Relaxed structures: P-43m Cu3NbS4(110) on Fd-3m Ge(110)

1 cell of Cu3NbS4(110) on 2 of Ge(110), with [001] along [001]; the film is strained by +3.9% and +3.9% in the plane and −2.3% along its normal. The learned potential PET-MAD placed the film on the substrate, for up to three pairs of terminations. DFT then relaxed up to 6 Å on each side of the interface, with the rest of the substrate held and the rest of the film rigid, and the same atoms of each slab alone.

The interface (15 Cu, 44 Ge, 4 H, 5 Nb and 20 S atoms), relaxed in r2SCAN+rVV10:
88
Lattice="0 5.658 0 -8.0016 0 0 0 0 56" pbc="T T F"
H -7.991 1.942 7.19
H -3.99 1.942 7.19
H -6 5.136 7.186
H -1.999 5.136 7.186
Ge -7.998 2.852 8.432
Ge -3.997 2.852 8.432
Ge -5.997 4.229 8.432
Ge -1.997 4.229 8.432
Ge -5.998 0.001 10.403
Ge -1.997 0.001 10.403
Ge -7.998 1.418 10.403
Ge -3.997 1.418 10.403
Ge -8 2.829 12.406
Ge -3.999 2.829 12.406
Ge -5.999 4.246 12.405
Ge -1.998 4.246 12.405
Ge -6.001 0 14.406
Ge -2 0 14.406
Ge -4.001 1.415 14.406
Ge 0 1.415 14.406
Ge -4.001 2.829 16.407
Ge 0 2.829 16.407
Ge -6.001 4.244 16.407
Ge -2 4.244 16.407
Ge -6.001 0 18.407
Ge -2 0 18.407
Ge -4.001 1.415 18.407
Ge 0 1.415 18.407
Ge -4.001 2.829 20.407
Ge 0 2.829 20.407
Ge -6.001 4.244 20.407
Ge -2 4.244 20.407
Ge -6.001 0 22.408
Ge -2 0 22.408
Ge -4.001 1.415 22.408
Ge 0 1.415 22.408
Ge -3.996 2.837 24.412
Ge -0.015 2.805 24.413
Ge -6.021 4.228 24.404
Ge -1.987 4.258 24.437
Ge -6.099 0.027 26.378
Ge -4.01 1.32 26.395
Ge -0.029 1.545 26.517
Ge -1.966 5.627 26.482
Ge -3.849 3.14 27.978
Ge -6.124 4.056 28.256
Ge -1.813 4.367 28.658
Ge -0.078 2.54 28.825
S -5.452 0.118 30.028
Cu -3.572 4.467 30.213
S -3.821 2.999 31.935
Nb -5.736 4.331 31.87
S -7.545 2.941 31.979
Cu -5.701 1.55 32.063
S -5.719 0.004 33.769
S -1.718 0.015 33.799
Cu -7.703 4.339 33.799
Cu -3.741 4.372 33.794
Cu -1.73 1.487 35.672
S -7.847 2.968 35.666
S -3.602 2.96 35.67
Nb -1.724 4.313 35.666
S -1.721 0.011 37.535
Cu -3.721 4.359 37.547
S -5.721 0.012 37.564
Cu -7.724 4.352 37.55
Cu -5.731 1.487 39.434
S -7.603 2.96 39.432
S -3.846 2.968 39.429
Nb -5.725 4.313 39.429
S -5.722 0.011 41.298
S -1.72 0.012 41.327
Cu -7.721 4.359 41.31
Cu -3.723 4.352 41.313
Cu -1.73 1.487 43.197
S -7.847 2.968 43.192
S -3.602 2.96 43.195
Nb -1.724 4.313 43.192
Cu -3.77 4.414 45.03
S -1.732 0.013 45.058
Cu -7.725 4.303 45.096
S -5.768 5.651 45.099
Cu -5.652 1.508 46.896
S -3.786 2.978 46.855
S -7.522 2.935 46.958
Nb -5.725 4.336 47.004
Cu -3.58 4.595 48.363
S -5.368 0.156 48.789

The strained slab of P-43m Cu3NbS4(110) alone (15 Cu, 5 Nb and 20 S atoms), relaxed in r2SCAN+rVV10:
40
Lattice="0 5.658 0 -8.0016 0 0 0 0 32" pbc="T T F"
S -5.385 0.102 6.647
Cu -3.62 4.497 7.013
Nb -5.727 4.285 8.438
Cu -5.642 1.453 8.544
S -7.521 2.867 8.47
S -3.78 2.932 8.569
Cu -7.717 4.236 10.332
Cu -3.779 4.338 10.398
S -5.76 5.597 10.354
S -1.728 5.61 10.371
Cu -1.73 1.424 12.241
S -7.847 2.904 12.236
S -3.602 2.896 12.239
Nb -1.724 4.249 12.236
Cu -7.724 4.288 14.12
Cu -3.72 4.295 14.117
S -5.72 5.606 14.134
S -1.721 5.605 14.105
Cu -5.731 1.424 16.004
S -7.603 2.896 16.002
S -3.846 2.904 15.999
Nb -5.724 4.249 15.999
Cu -7.721 4.295 17.88
Cu -3.723 4.288 17.882
S -5.722 5.605 17.867
S -1.719 5.606 17.896
Cu -1.73 1.424 19.767
S -7.847 2.904 19.761
S -3.602 2.896 19.765
Nb -1.724 4.249 19.762
Cu -3.77 4.35 21.6
S -1.732 5.607 21.628
Cu -7.724 4.239 21.666
S -5.768 5.588 21.669
S -3.786 2.914 23.425
Cu -5.652 1.444 23.465
S -7.522 2.871 23.528
Nb -5.725 4.272 23.574
Cu -3.579 4.531 24.933
S -5.367 0.092 25.359
